Relaxed structures from a DFT study of Cu substituting for Al at the metastable form of the coincidence interface of RuAl(110) with O-terminated α-quartz SiO2(0001)

They can include metastable forms and reference structures, such as a clean host or a free molecule. Learned potentials proposed many of the starting structures, and made any amorphous part.

A slab (Al65CuO72Ru66Si30, net moment 6.6 μB), relaxed in r2SCAN with the first 38 atoms held:
234
Lattice="0 8.4365 0 -14.9137 0 0 0 0 36.83" pbc="T T F"
Si -7.109 1.477 15.143
Si -12.149 1.539 15.18
Si -4.589 5.694 15.153
Si -9.642 5.775 15.157
Si -14.53 5.957 15.245
Si -2.191 1.655 15.305
O -5.841 2.028 15.995
O -3.254 6.054 16.011
O -13.243 0.809 16.136
O -10.845 1.827 16.102
O -10.687 4.999 16.139
O -5.65 5.104 16.231
O -13.221 6.101 16.18
O -8.434 6.204 16.172
O -8.008 0.705 16.287
O -0.905 1.721 16.315
O -3.345 1.263 16.419
O -0.666 5.483 16.441
Al -2.251 5.518 17.443
Al -5.066 1.272 17.483
Al -14.29 1.354 17.501
Ru -9.938 3.483 17.603
Ru -6.444 3.463 17.618
Al -10.987 1.09 17.748
Al -8.128 5.328 17.744
Al -11.145 5.762 17.732
Ru -9.379 7.643 17.661
Ru -12.75 7.711 17.687
Ru -3.587 7.673 17.713
Al -8.199 1.656 17.82
Ru -0.695 3.489 17.815
Al -14.022 5.457 17.786
Ru -6.732 7.784 17.778
Al -2.129 1.328 17.915
Ru -3.637 3.45 17.902
Al -5.231 5.747 17.865
Ru -0.716 7.587 17.907
Ru -12.616 3.34 17.99
O -3.82 2.892 6.538
O -10.697 7.765 6.498
O -8.73 2.83 6.586
O -1.264 7.032 6.572
O -6.33 7.068 6.593
O -13.5 3.033 6.665
O -9.628 2.01 7.65
O -4.757 2.113 7.598
O -12.021 5.123 7.567
O -2.283 6.342 7.616
O -7.225 6.279 7.683
O -12.546 6.458 7.762
Si -13.149 3.914 7.931
Si -11.302 7.563 7.98
Si -8.736 3.277 8.139
Si -3.82 3.35 8.088
Si -6.302 7.538 8.138
Si -1.307 7.548 8.104
O -1.893 0.548 8.482
O -12.093 0.377 8.634
O -4.467 4.713 8.588
O -6.963 0.452 8.655
O -9.454 4.585 8.673
O -14.402 4.665 8.665
O -12.459 2.995 9.1
O -7.484 2.982 9.122
O -2.606 3.001 9.089
O -10.19 7.08 9.073
O -5.051 7.221 9.111
O -0.147 7.215 9.166
Si -12.057 1.57 9.707
Si -2.03 1.615 9.683
Si -4.547 5.823 9.748
Si -6.997 1.593 9.787
Si -14.495 5.815 9.769
Si -9.589 5.758 9.759
O -10.56 1.695 10.328
O -0.614 1.909 10.382
O -8.134 6.031 10.435
O -5.543 1.826 10.461
O -13.072 6.062 10.487
O -3.117 6.085 10.458
O -3.046 1.03 10.809
O -8.038 1.142 10.942
O -13.062 1.202 10.948
O -5.605 5.307 10.86
O -0.61 5.371 10.947
O -10.581 5.279 10.955
Si -9.539 1.323 11.506
Si -4.47 1.254 11.524
Si -7.061 5.506 11.522
Si -14.529 1.446 11.557
Si -12.03 5.562 11.596
Si -2.06 5.598 11.579
O -4.973 8.287 12.148
O -7.489 4.095 12.196
O -2.527 4.18 12.199
O -9.949 8.375 12.235
O -0.193 0.1 12.255
O -12.524 4.219 12.346
O -9.568 2.526 12.597
O -4.301 2.311 12.748
O -14.515 2.57 12.732
O -6.953 6.622 12.693
O -11.963 6.725 12.717
O -2 6.704 12.778
Si -8.537 3.542 13.297
Si -3.447 3.535 13.341
Si -5.948 7.715 13.303
Si -10.984 7.83 13.34
Si -13.544 3.64 13.443
Si -1.098 7.883 13.409
O -6.798 0.495 13.923
O -11.862 0.619 13.9
O -4.43 4.652 13.942
O -9.295 4.821 13.919
O -14.431 4.823 14.111
O -2.048 0.527 14.165
O -7.825 2.78 14.526
O -5.09 7.087 14.512
O -2.516 3.05 14.592
O -10.2 7.173 14.586
O -0.129 7.316 14.581
O -12.749 2.947 14.666
Ru -6.613 1.346 19.708
Ru -12.629 1.454 19.654
Ru -3.619 5.54 19.721
Ru -9.618 5.59 19.741
Ru -0.628 1.333 19.806
Ru -9.632 1.358 19.781
Ru -3.714 1.391 19.792
Al -8.132 3.475 19.765
Ru -12.594 5.536 19.765
Ru -6.674 5.598 19.783
Ru -0.725 5.64 19.75
Al -11.116 7.682 19.752
Al -5.128 7.684 19.807
Al -2.126 3.449 19.901
Al -14.216 3.52 19.938
Al -10.998 3.499 19.915
Al -5.22 3.498 19.859
Al -14.033 7.692 19.858
Al -8.154 7.696 19.86
Al -2.238 7.735 19.887
Al -8.108 1.344 21.878
Al -14.08 1.364 21.924
Al -11.138 1.377 21.882
Al -5.173 1.372 21.919
Al -2.179 1.355 21.907
Ru -12.609 3.481 21.931
Ru -9.584 3.463 21.939
Ru -6.667 3.479 21.919
Ru -3.666 3.467 21.939
Al -14.116 5.589 21.9
Al -11.095 5.573 21.895
Al -8.155 5.602 21.902
Al -5.133 5.573 21.874
Al -2.183 5.59 21.919
Ru -12.589 7.688 21.894
Ru -9.648 7.7 21.904
Ru -6.629 7.685 21.919
Ru -3.679 7.691 21.932
Ru -0.672 7.694 21.93
Ru -0.698 3.47 21.986
Ru -12.606 1.363 24.012
Ru -9.629 1.372 24.001
Ru -6.642 1.367 24.024
Ru -3.656 1.36 24.041
Ru -0.692 1.366 24.034
Al -11.118 3.474 24.031
Al -5.145 3.464 24.041
Ru -12.611 5.579 23.999
Ru -9.623 5.571 24.024
Ru -6.631 5.57 24.007
Ru -3.672 5.583 24.028
Ru -0.689 5.576 24.023
Al -14.096 7.69 24.03
Al -11.128 7.687 24.018
Al -8.146 7.688 24.003
Al -5.144 7.693 24.035
Al -2.17 7.687 24.04
Al -14.089 3.47 24.064
Al -8.124 3.472 24.063
Al -2.198 3.471 24.085
Al -8.133 1.349 26.075
Al -14.108 1.363 26.107
Al -11.124 1.373 26.09
Al -5.144 1.364 26.134
Al -14.095 5.582 26.087
Al -11.14 5.575 26.088
Al -8.091 5.589 26.098
Al -5.162 5.573 26.125
Al -2.202 5.574 26.148
Ru -12.616 7.697 26.146
Ru -9.661 7.682 26.123
Ru -6.628 7.688 26.106
Ru -0.683 7.687 26.145
Al -2.182 1.368 26.177
Ru -12.582 3.471 26.162
Ru -9.576 3.481 26.208
Ru -6.665 3.461 26.197
Ru -3.689 3.468 26.192
Ru -0.689 3.471 26.166
Ru -3.651 7.694 26.151
Al -8.168 7.716 28.058
Ru -9.66 1.343 28.213
Ru -6.666 1.348 28.235
Al -14.093 3.471 28.185
Al -2.15 3.491 28.24
Ru -9.663 5.62 28.204
Al -14.08 7.686 28.208
Al -5.124 7.659 28.181
Al -2.195 7.658 28.229
Ru -0.648 1.327 28.335
Ru -12.6 1.388 28.279
Al -11.012 3.477 28.276
Al -5.233 3.476 28.295
Ru -3.713 5.549 28.288
Ru -12.606 5.561 28.278
Ru -6.639 5.629 28.329
Ru -0.647 5.611 28.252
Al -11.23 7.698 28.276
Ru -3.707 1.384 28.4
Ru -8.09 3.488 28.414
Al -5.274 0.921 30.242
Al -2.133 1.377 30.181
Al -8.205 1.521 30.228
Cu -1.998 5.368 30.183
Ru -6.985 7.559 30.16
Ru -9.553 7.691 30.243
Ru -11.064 1.298 30.274
Al -14.054 1.712 30.287
Ru -12.401 3.509 30.322
Al -14.174 5.213 30.268
Al -8.323 5.263 30.282
Ru -11.056 5.687 30.258

A slab (Al65CuO72Ru66Si30, net moment 6.5 μB), relaxed in r2SCAN with the first 38 atoms held:
234
Lattice="0 8.4365 0 -14.9137 0 0 0 0 36.83" pbc="T T F"
Si -7.109 1.477 15.143
Si -12.149 1.539 15.18
Si -4.589 5.694 15.153
Si -9.642 5.775 15.157
Si -14.53 5.957 15.245
Si -2.191 1.655 15.305
O -5.841 2.028 15.995
O -3.254 6.054 16.011
O -13.243 0.809 16.136
O -10.845 1.827 16.102
O -10.687 4.999 16.139
O -5.65 5.104 16.231
O -13.221 6.101 16.18
O -8.434 6.204 16.172
O -8.008 0.705 16.287
O -0.905 1.721 16.315
O -3.345 1.263 16.419
O -0.666 5.483 16.441
Al -2.251 5.518 17.443
Al -5.066 1.272 17.483
Al -14.29 1.354 17.501
Ru -9.938 3.483 17.603
Ru -6.444 3.463 17.618
Al -10.987 1.09 17.748
Al -8.128 5.328 17.744
Al -11.145 5.762 17.732
Ru -9.379 7.643 17.661
Ru -12.75 7.711 17.687
Ru -3.587 7.673 17.713
Al -8.199 1.656 17.82
Ru -0.695 3.489 17.815
Al -14.022 5.457 17.786
Ru -6.732 7.784 17.778
Al -2.129 1.328 17.915
Ru -3.637 3.45 17.902
Al -5.231 5.747 17.865
Ru -0.716 7.587 17.907
Ru -12.616 3.34 17.99
O -3.821 2.892 6.539
O -10.695 7.764 6.499
O -8.73 2.83 6.587
O -1.263 7.032 6.573
O -6.33 7.068 6.592
O -13.499 3.031 6.667
O -4.758 2.113 7.599
O -12.022 5.124 7.564
O -2.283 6.342 7.617
O -9.629 2.01 7.651
O -7.225 6.28 7.683
O -12.546 6.459 7.764
Si -13.149 3.914 7.931
Si -11.302 7.564 7.981
Si -8.736 3.277 8.14
Si -3.82 3.35 8.089
Si -6.302 7.539 8.138
Si -1.308 7.548 8.105
O -1.894 0.548 8.483
O -12.093 0.378 8.633
O -4.467 4.714 8.588
O -6.963 0.452 8.655
O -9.454 4.586 8.672
O -14.402 4.665 8.665
O -12.459 2.996 9.101
O -7.485 2.983 9.123
O -2.606 3.001 9.09
O -10.189 7.081 9.074
O -5.051 7.221 9.111
O -0.148 7.215 9.167
Si -12.057 1.57 9.707
Si -2.03 1.615 9.683
Si -4.547 5.823 9.748
Si -6.997 1.594 9.787
Si -14.495 5.814 9.769
Si -9.589 5.758 9.759
O -10.56 1.695 10.328
O -0.613 1.909 10.382
O -8.135 6.032 10.435
O -5.543 1.826 10.461
O -13.072 6.061 10.488
O -3.117 6.085 10.458
O -3.046 1.03 10.81
O -8.038 1.142 10.942
O -13.062 1.202 10.948
O -5.605 5.308 10.86
O -0.61 5.371 10.947
O -10.582 5.278 10.954
Si -9.539 1.324 11.506
Si -4.47 1.254 11.524
Si -7.06 5.506 11.522
Si -14.528 1.446 11.557
Si -12.03 5.561 11.596
Si -2.06 5.598 11.58
O -4.973 8.287 12.148
O -7.489 4.095 12.196
O -2.527 4.179 12.199
O -9.948 8.375 12.235
O -0.193 0.1 12.255
O -12.524 4.218 12.346
O -9.568 2.526 12.597
O -4.301 2.311 12.748
O -14.515 2.57 12.732
O -6.952 6.621 12.694
O -11.962 6.725 12.717
O -2 6.704 12.778
Si -8.537 3.542 13.297
Si -3.448 3.535 13.341
Si -5.948 7.715 13.303
Si -10.984 7.83 13.34
Si -13.544 3.64 13.443
Si -1.098 7.883 13.409
O -6.798 0.495 13.923
O -11.862 0.619 13.9
O -4.43 4.652 13.942
O -9.295 4.821 13.919
O -14.431 4.823 14.111
O -2.048 0.527 14.165
O -7.825 2.78 14.526
O -5.089 7.087 14.512
O -2.516 3.05 14.592
O -10.2 7.173 14.587
O -0.129 7.316 14.581
O -12.749 2.947 14.667
Ru -6.614 1.346 19.706
Ru -12.629 1.455 19.653
Ru -3.617 5.542 19.721
Ru -9.619 5.591 19.741
Ru -0.627 1.335 19.804
Ru -9.633 1.36 19.781
Ru -3.714 1.392 19.79
Al -8.133 3.476 19.765
Ru -12.594 5.538 19.767
Ru -6.674 5.6 19.783
Ru -0.726 5.641 19.751
Al -11.116 7.684 19.753
Al -5.128 7.685 19.807
Al -14.215 3.523 19.938
Al -10.999 3.501 19.916
Al -5.221 3.5 19.858
Al -2.125 3.451 19.9
Al -14.033 7.692 19.858
Al -8.156 7.698 19.86
Al -2.237 7.737 19.887
Al -8.109 1.347 21.876
Al -14.078 1.367 21.921
Al -11.138 1.379 21.882
Al -5.177 1.375 21.911
Al -2.177 1.357 21.899
Ru -12.609 3.483 21.934
Ru -9.584 3.465 21.941
Ru -6.669 3.484 21.918
Ru -3.666 3.47 21.936
Al -14.116 5.59 21.902
Al -11.097 5.576 21.898
Al -8.156 5.605 21.903
Al -5.132 5.576 21.875
Al -2.182 5.592 21.924
Ru -12.59 7.69 21.897
Ru -9.648 7.703 21.906
Ru -6.631 7.687 21.918
Ru -3.679 7.694 21.93
Ru -0.67 7.694 21.93
Ru -0.697 3.474 21.986
Ru -12.605 1.366 24.012
Ru -9.63 1.377 24
Ru -6.642 1.372 24.02
Ru -3.661 1.364 24.018
Ru -0.689 1.371 24.018
Al -11.119 3.478 24.035
Al -5.146 3.47 24.035
Ru -12.614 5.583 24.004
Ru -9.623 5.575 24.026
Ru -6.632 5.574 24.008
Ru -3.669 5.588 24.033
Ru -0.688 5.581 24.035
Al -14.096 7.695 24.037
Al -11.129 7.69 24.023
Al -8.146 7.692 24.005
Al -5.148 7.696 24.032
Al -2.166 7.69 24.036
Al -14.089 3.474 24.068
Al -8.125 3.476 24.065
Al -2.196 3.477 24.081
Al -14.108 1.366 26.096
Al -11.128 1.375 26.089
Al -8.126 1.354 26.071
Al -5.143 1.366 26.123
Al -2.185 1.372 26.132
Al -14.103 5.586 26.106
Al -11.135 5.578 26.088
Al -8.095 5.593 26.101
Al -5.166 5.578 26.127
Ru -9.659 7.691 26.128
Ru -6.629 7.69 26.107
Ru -3.651 7.692 26.137
Ru -12.583 3.476 26.17
Ru -9.576 3.482 26.213
Ru -6.662 3.47 26.198
Ru -3.69 3.472 26.177
Ru -0.69 3.478 26.17
Al -2.194 5.576 26.172
Ru -12.617 7.695 26.154
Ru -0.687 7.694 26.152
Al -8.164 7.72 28.068
Ru -9.659 1.349 28.205
Ru -6.66 1.352 28.225
Al -14.1 3.477 28.191
Al -2.157 3.464 28.247
Ru -9.662 5.626 28.207
Al -14.087 7.708 28.213
Al -5.109 7.668 28.181
Al -2.213 7.708 28.238
Ru -0.669 1.343 28.275
Ru -12.608 1.394 28.281
Ru -3.688 1.389 28.318
Al -11.007 3.484 28.289
Al -5.223 3.475 28.302
Ru -3.715 5.547 28.306
Ru -12.59 5.566 28.273
Ru -6.651 5.638 28.326
Ru -0.642 5.62 28.318
Al -11.228 7.703 28.284
Ru -8.08 3.493 28.416
Al -2.196 5.578 30.135
Al -5.17 0.961 30.21
Cu -2.133 1.404 30.231
Al -8.195 1.524 30.216
Ru -6.945 7.593 30.158
Ru -9.543 7.693 30.241
Ru -11.06 1.292 30.252
Al -14.193 1.736 30.261
Ru -12.418 3.458 30.324
Al -14.064 5.259 30.265
Al -8.303 5.291 30.273
Ru -11.053 5.67 30.268

A slab (Al65CuO72Ru66Si30, net moment 6.2 μB), relaxed in r2SCAN with the first 38 atoms held:
234
Lattice="0 8.4365 0 -14.9137 0 0 0 0 36.83" pbc="T T F"
Si -7.109 1.477 15.143
Si -12.149 1.539 15.18
Si -4.589 5.694 15.153
Si -9.642 5.775 15.157
Si -14.53 5.957 15.245
Si -2.191 1.655 15.305
O -5.841 2.028 15.995
O -3.254 6.054 16.011
O -13.243 0.809 16.136
O -10.845 1.827 16.102
O -10.687 4.999 16.139
O -5.65 5.104 16.231
O -13.221 6.101 16.18
O -8.434 6.204 16.172
O -8.008 0.705 16.287
O -0.905 1.721 16.315
O -3.345 1.263 16.419
O -0.666 5.483 16.441
Al -2.251 5.518 17.443
Al -5.066 1.272 17.483
Al -14.29 1.354 17.501
Ru -9.938 3.483 17.603
Ru -6.444 3.463 17.618
Al -10.987 1.09 17.748
Al -8.128 5.328 17.744
Al -11.145 5.762 17.732
Ru -9.379 7.643 17.661
Ru -12.75 7.711 17.687
Ru -3.587 7.673 17.713
Al -8.199 1.656 17.82
Ru -0.695 3.489 17.815
Al -14.022 5.457 17.786
Ru -6.732 7.784 17.778
Al -2.129 1.328 17.915
Ru -3.637 3.45 17.902
Al -5.231 5.747 17.865
Ru -0.716 7.587 17.907
Ru -12.616 3.34 17.99
O -3.82 2.891 6.539
O -10.695 7.763 6.499
O -8.731 2.83 6.587
O -1.263 7.032 6.573
O -6.331 7.067 6.593
O -13.503 3.031 6.667
O -9.629 2.01 7.65
O -4.757 2.113 7.599
O -12.022 5.123 7.563
O -2.283 6.343 7.616
O -7.225 6.279 7.684
O -12.546 6.458 7.764
Si -13.149 3.914 7.931
Si -11.302 7.563 7.981
Si -8.736 3.276 8.14
Si -3.821 3.349 8.089
Si -6.302 7.538 8.138
Si -1.307 7.548 8.105
O -1.893 0.548 8.483
O -12.093 0.377 8.633
O -4.467 4.713 8.588
O -6.962 0.452 8.654
O -9.455 4.585 8.673
O -14.401 4.665 8.665
O -12.458 2.996 9.1
O -7.485 2.982 9.123
O -2.606 3.001 9.091
O -10.189 7.08 9.074
O -5.051 7.221 9.111
O -0.148 7.215 9.167
Si -12.057 1.57 9.706
Si -2.03 1.615 9.684
Si -4.547 5.823 9.748
Si -6.997 1.593 9.787
Si -14.495 5.815 9.77
Si -9.589 5.758 9.76
O -10.559 1.694 10.327
O -0.613 1.909 10.382
O -8.134 6.031 10.435
O -5.543 1.826 10.461
O -13.072 6.062 10.487
O -3.117 6.085 10.458
O -3.046 1.03 10.81
O -8.038 1.141 10.942
O -13.061 1.203 10.948
O -5.605 5.308 10.86
O -0.61 5.371 10.948
O -10.581 5.279 10.955
Si -9.539 1.323 11.506
Si -4.47 1.254 11.524
Si -7.06 5.506 11.523
Si -14.528 1.446 11.557
Si -12.03 5.562 11.597
Si -2.06 5.598 11.58
O -4.973 8.287 12.148
O -7.488 4.095 12.196
O -2.527 4.18 12.2
O -9.948 8.375 12.235
O -0.192 0.1 12.255
O -12.524 4.219 12.346
O -9.568 2.527 12.596
O -4.301 2.311 12.748
O -14.515 2.57 12.732
O -6.953 6.622 12.694
O -11.962 6.725 12.718
O -2 6.704 12.778
Si -8.537 3.542 13.297
Si -3.448 3.535 13.341
Si -5.948 7.715 13.303
Si -10.984 7.83 13.34
Si -13.545 3.64 13.443
Si -1.098 7.883 13.409
O -6.798 0.495 13.923
O -11.862 0.62 13.9
O -4.43 4.652 13.942
O -9.295 4.821 13.919
O -14.431 4.823 14.111
O -2.048 0.528 14.164
O -7.826 2.78 14.526
O -5.09 7.087 14.512
O -2.517 3.05 14.593
O -10.2 7.173 14.587
O -0.129 7.316 14.581
O -12.749 2.947 14.667
Ru -6.613 1.345 19.707
Ru -12.63 1.454 19.654
Ru -3.616 5.54 19.72
Ru -9.619 5.59 19.741
Ru -0.626 1.334 19.805
Ru -9.633 1.359 19.78
Ru -3.714 1.392 19.79
Al -8.133 3.476 19.763
Ru -12.595 5.538 19.767
Ru -6.674 5.599 19.783
Ru -0.726 5.641 19.751
Al -11.116 7.683 19.753
Al -5.125 7.684 19.808
Al -2.123 3.449 19.902
Al -14.216 3.522 19.939
Al -10.999 3.5 19.915
Al -5.221 3.499 19.858
Al -14.035 7.692 19.858
Al -8.156 7.697 19.859
Al -2.237 7.737 19.887
Al -8.109 1.347 21.875
Al -14.082 1.366 21.928
Al -11.141 1.379 21.88
Al -5.171 1.374 21.915
Al -2.176 1.356 21.905
Ru -12.611 3.483 21.933
Ru -9.585 3.465 21.938
Ru -6.668 3.482 21.916
Ru -3.664 3.469 21.935
Al -14.119 5.59 21.902
Al -11.096 5.577 21.897
Al -8.157 5.606 21.902
Al -5.13 5.575 21.876
Al -2.181 5.591 21.926
Ru -12.592 7.69 21.895
Ru -9.648 7.704 21.905
Ru -6.63 7.687 21.916
Ru -3.677 7.693 21.931
Ru -0.671 7.694 21.931
Ru -0.697 3.472 21.987
Ru -12.603 1.366 24.017
Ru -9.634 1.377 24
Ru -6.641 1.371 24.017
Ru -3.655 1.361 24.033
Ru -0.692 1.369 24.035
Al -11.122 3.48 24.027
Al -5.143 3.468 24.029
Ru -12.615 5.583 24.001
Ru -9.623 5.577 24.025
Ru -6.632 5.571 24.006
Ru -3.668 5.586 24.032
Ru -0.686 5.579 24.036
Al -14.098 7.695 24.036
Al -11.134 7.69 24.014
Al -8.143 7.691 24.001
Al -5.145 7.694 24.027
Al -2.165 7.688 24.041
Al -14.09 3.472 24.068
Al -8.126 3.475 24.057
Al -2.195 3.476 24.086
Al -8.139 1.349 26.06
Al -14.108 1.367 26.112
Al -11.114 1.374 26.105
Al -5.144 1.363 26.132
Al -14.096 5.584 26.108
Al -11.14 5.581 26.085
Al -8.093 5.591 26.096
Al -5.164 5.574 26.124
Ru -9.665 7.69 26.11
Ru -6.622 7.691 26.103
Ru -3.656 7.695 26.143
Al -2.184 1.37 26.177
Ru -12.578 3.473 26.166
Ru -9.583 3.487 26.201
Ru -6.662 3.461 26.19
Ru -3.696 3.466 26.178
Ru -0.684 3.473 26.175
Al -2.193 5.574 26.169
Ru -12.616 7.701 26.151
Ru -0.683 7.691 26.157
Al -8.174 7.707 28.03
Ru -6.703 1.347 28.227
Al -14.082 3.475 28.2
Al -2.167 3.477 28.199
Ru -9.667 5.624 28.2
Al -14.075 7.694 28.216
Al -5.11 7.666 28.193
Al -2.203 7.682 28.193
Ru -0.647 1.339 28.346
Ru -12.588 1.392 28.28
Ru -9.613 1.363 28.272
Al -11.007 3.479 28.283
Al -5.233 3.473 28.308
Ru -3.716 5.547 28.306
Ru -12.581 5.568 28.279
Ru -6.651 5.626 28.33
Ru -0.635 5.604 28.317
Al -11.213 7.711 28.269
Ru -3.722 1.387 28.395
Ru -8.095 3.47 28.371
Al -2.19 5.57 30.133
Ru -6.987 7.529 30.119
Al -5.367 1.008 30.247
Al -2.158 1.362 30.175
Ru -9.504 7.713 30.221
Ru -11.042 1.274 30.269
Cu -8.126 1.525 30.315
Al -14.043 1.72 30.288
Ru -12.368 3.489 30.338
Al -14.055 5.247 30.267
Al -8.329 5.265 30.263
Ru -11.044 5.719 30.277

A slab (Al65CuO72Ru66Si30, net moment 6 μB), relaxed in r2SCAN with the first 38 atoms held:
234
Lattice="0 8.4365 0 -14.9137 0 0 0 0 36.83" pbc="T T F"
Si -7.109 1.477 15.143
Si -12.149 1.539 15.18
Si -4.589 5.694 15.153
Si -9.642 5.775 15.157
Si -14.53 5.957 15.245
Si -2.191 1.655 15.305
O -5.841 2.028 15.995
O -3.254 6.054 16.011
O -13.243 0.809 16.136
O -10.845 1.827 16.102
O -10.687 4.999 16.139
O -5.65 5.104 16.231
O -13.221 6.101 16.18
O -8.434 6.204 16.172
O -8.008 0.705 16.287
O -0.905 1.721 16.315
O -3.345 1.263 16.419
O -0.666 5.483 16.441
Al -2.251 5.518 17.443
Al -5.066 1.272 17.483
Al -14.29 1.354 17.501
Ru -9.938 3.483 17.603
Ru -6.444 3.463 17.618
Al -10.987 1.09 17.748
Al -8.128 5.328 17.744
Al -11.145 5.762 17.732
Ru -9.379 7.643 17.661
Ru -12.75 7.711 17.687
Ru -3.587 7.673 17.713
Al -8.199 1.656 17.82
Ru -0.695 3.489 17.815
Al -14.022 5.457 17.786
Ru -6.732 7.784 17.778
Al -2.129 1.328 17.915
Ru -3.637 3.45 17.902
Al -5.231 5.747 17.865
Ru -0.716 7.587 17.907
Ru -12.616 3.34 17.99
O -3.821 2.892 6.539
O -10.696 7.764 6.499
O -8.731 2.829 6.587
O -1.264 7.032 6.573
O -6.33 7.068 6.593
O -13.5 3.03 6.667
O -4.758 2.113 7.598
O -12.023 5.124 7.56
O -2.284 6.343 7.617
O -9.628 2.009 7.65
O -7.225 6.28 7.683
O -12.547 6.459 7.763
Si -13.149 3.914 7.93
Si -11.302 7.563 7.981
Si -8.737 3.276 8.14
Si -3.821 3.35 8.089
Si -6.302 7.539 8.137
Si -1.308 7.548 8.104
O -1.892 0.548 8.483
O -12.094 0.376 8.634
O -4.468 4.713 8.588
O -6.961 0.453 8.654
O -9.457 4.584 8.672
O -14.401 4.665 8.665
O -12.456 2.996 9.099
O -7.486 2.983 9.124
O -2.607 3.001 9.09
O -10.189 7.08 9.074
O -5.051 7.221 9.112
O -0.147 7.215 9.167
Si -12.057 1.571 9.707
Si -2.03 1.615 9.683
Si -4.547 5.823 9.748
Si -6.997 1.594 9.787
Si -14.494 5.815 9.769
Si -9.589 5.757 9.759
O -10.56 1.694 10.328
O -0.615 1.91 10.383
O -8.134 6.029 10.434
O -5.543 1.827 10.461
O -13.072 6.063 10.488
O -3.117 6.085 10.458
O -3.047 1.029 10.808
O -8.038 1.141 10.942
O -13.062 1.204 10.948
O -5.604 5.308 10.861
O -0.61 5.371 10.947
O -10.581 5.279 10.955
Si -9.539 1.323 11.506
Si -4.471 1.254 11.524
Si -7.06 5.505 11.523
Si -14.529 1.447 11.557
Si -12.03 5.561 11.597
Si -2.06 5.598 11.58
O -4.973 8.287 12.148
O -7.488 4.095 12.197
O -2.527 4.18 12.2
O -9.949 8.375 12.235
O -0.192 0.1 12.255
O -12.524 4.218 12.345
O -9.568 2.527 12.596
O -4.3 2.311 12.748
O -14.515 2.57 12.733
O -6.954 6.622 12.693
O -11.962 6.724 12.719
O -2 6.704 12.777
Si -8.537 3.542 13.297
Si -3.448 3.535 13.341
Si -5.948 7.715 13.303
Si -10.984 7.83 13.34
Si -13.545 3.64 13.443
Si -1.098 7.883 13.409
O -6.798 0.495 13.923
O -11.863 0.619 13.9
O -4.43 4.652 13.943
O -9.295 4.821 13.919
O -14.431 4.824 14.111
O -2.048 0.528 14.164
O -7.826 2.78 14.526
O -5.09 7.086 14.511
O -2.516 3.05 14.593
O -10.2 7.173 14.587
O -0.129 7.316 14.581
O -12.749 2.947 14.667
Ru -6.613 1.347 19.708
Ru -12.629 1.456 19.655
Ru -3.617 5.541 19.72
Ru -9.619 5.591 19.741
Ru -0.726 5.642 19.75
Ru -0.626 1.335 19.804
Ru -9.633 1.36 19.781
Ru -3.715 1.393 19.791
Al -8.133 3.477 19.763
Ru -12.594 5.539 19.766
Ru -6.674 5.601 19.783
Al -11.116 7.684 19.753
Al -5.127 7.686 19.807
Al -14.216 3.523 19.938
Al -10.998 3.502 19.916
Al -5.221 3.501 19.858
Al -2.123 3.451 19.901
Al -14.033 7.694 19.858
Al -8.156 7.699 19.86
Al -2.237 7.738 19.887
Al -8.111 1.346 21.879
Al -14.083 1.367 21.925
Al -11.136 1.379 21.884
Al -5.175 1.375 21.917
Al -2.175 1.358 21.904
Ru -12.611 3.482 21.931
Ru -9.584 3.466 21.939
Ru -6.669 3.483 21.917
Ru -3.665 3.47 21.935
Al -14.115 5.591 21.903
Al -11.097 5.576 21.896
Al -8.155 5.606 21.902
Al -5.132 5.577 21.876
Al -2.183 5.593 21.923
Ru -12.59 7.691 21.895
Ru -9.649 7.702 21.905
Ru -6.631 7.688 21.917
Ru -3.678 7.695 21.929
Ru -0.671 7.694 21.929
Ru -0.697 3.475 21.986
Ru -12.607 1.366 24.012
Ru -9.63 1.376 24.006
Ru -6.645 1.372 24.024
Ru -3.656 1.365 24.028
Ru -0.69 1.372 24.033
Al -11.123 3.477 24.027
Al -5.146 3.469 24.029
Ru -12.609 5.584 24.005
Ru -9.625 5.574 24.026
Ru -6.633 5.572 24.01
Ru -3.669 5.589 24.029
Ru -0.688 5.581 24.03
Al -14.097 7.694 24.031
Al -11.129 7.692 24.018
Al -8.146 7.692 24.002
Al -5.148 7.697 24.026
Al -2.165 7.691 24.036
Al -14.088 3.475 24.066
Al -8.123 3.475 24.064
Al -2.196 3.478 24.084
Al -14.107 1.369 26.113
Al -11.129 1.372 26.091
Al -8.131 1.355 26.078
Al -5.145 1.368 26.124
Al -14.103 5.584 26.098
Al -11.125 5.584 26.099
Al -8.1 5.6 26.098
Al -5.165 5.583 26.127
Ru -12.618 7.696 26.148
Ru -9.66 7.689 26.122
Ru -6.628 7.692 26.103
Ru -3.654 7.699 26.134
Ru -0.683 7.695 26.149
Al -2.182 1.376 26.167
Ru -12.579 3.477 26.165
Ru -9.586 3.482 26.201
Ru -6.66 3.473 26.21
Ru -3.701 3.473 26.175
Ru -0.686 3.477 26.171
Al -2.194 5.577 26.165
Al -8.163 7.744 28.054
Ru -9.661 1.356 28.217
Ru -6.654 1.371 28.239
Al -14.088 3.475 28.201
Al -2.167 3.488 28.197
Al -14.078 7.703 28.211
Al -5.122 7.661 28.168
Al -2.202 7.687 28.184
Ru -0.654 1.344 28.338
Ru -12.592 1.392 28.288
Al -11.011 3.488 28.284
Al -5.218 3.501 28.329
Ru -12.591 5.568 28.257
Ru -9.624 5.621 28.259
Ru -3.713 5.56 28.304
Ru -0.635 5.611 28.312
Al -11.22 7.701 28.268
Ru -3.709 1.393 28.371
Ru -8.098 3.51 28.364
Ru -6.673 5.64 28.357
Al -2.187 5.581 30.132
Ru -6.945 7.518 30.136
Al -5.249 0.9 30.232
Al -8.188 1.423 30.218
Al -2.161 1.362 30.174
Ru -9.536 7.653 30.226
Ru -11.059 1.267 30.285
Al -14.065 1.711 30.287
Ru -12.386 3.483 30.331
Al -14.046 5.266 30.261
Ru -11.066 5.677 30.253
Cu -8.329 5.289 30.35
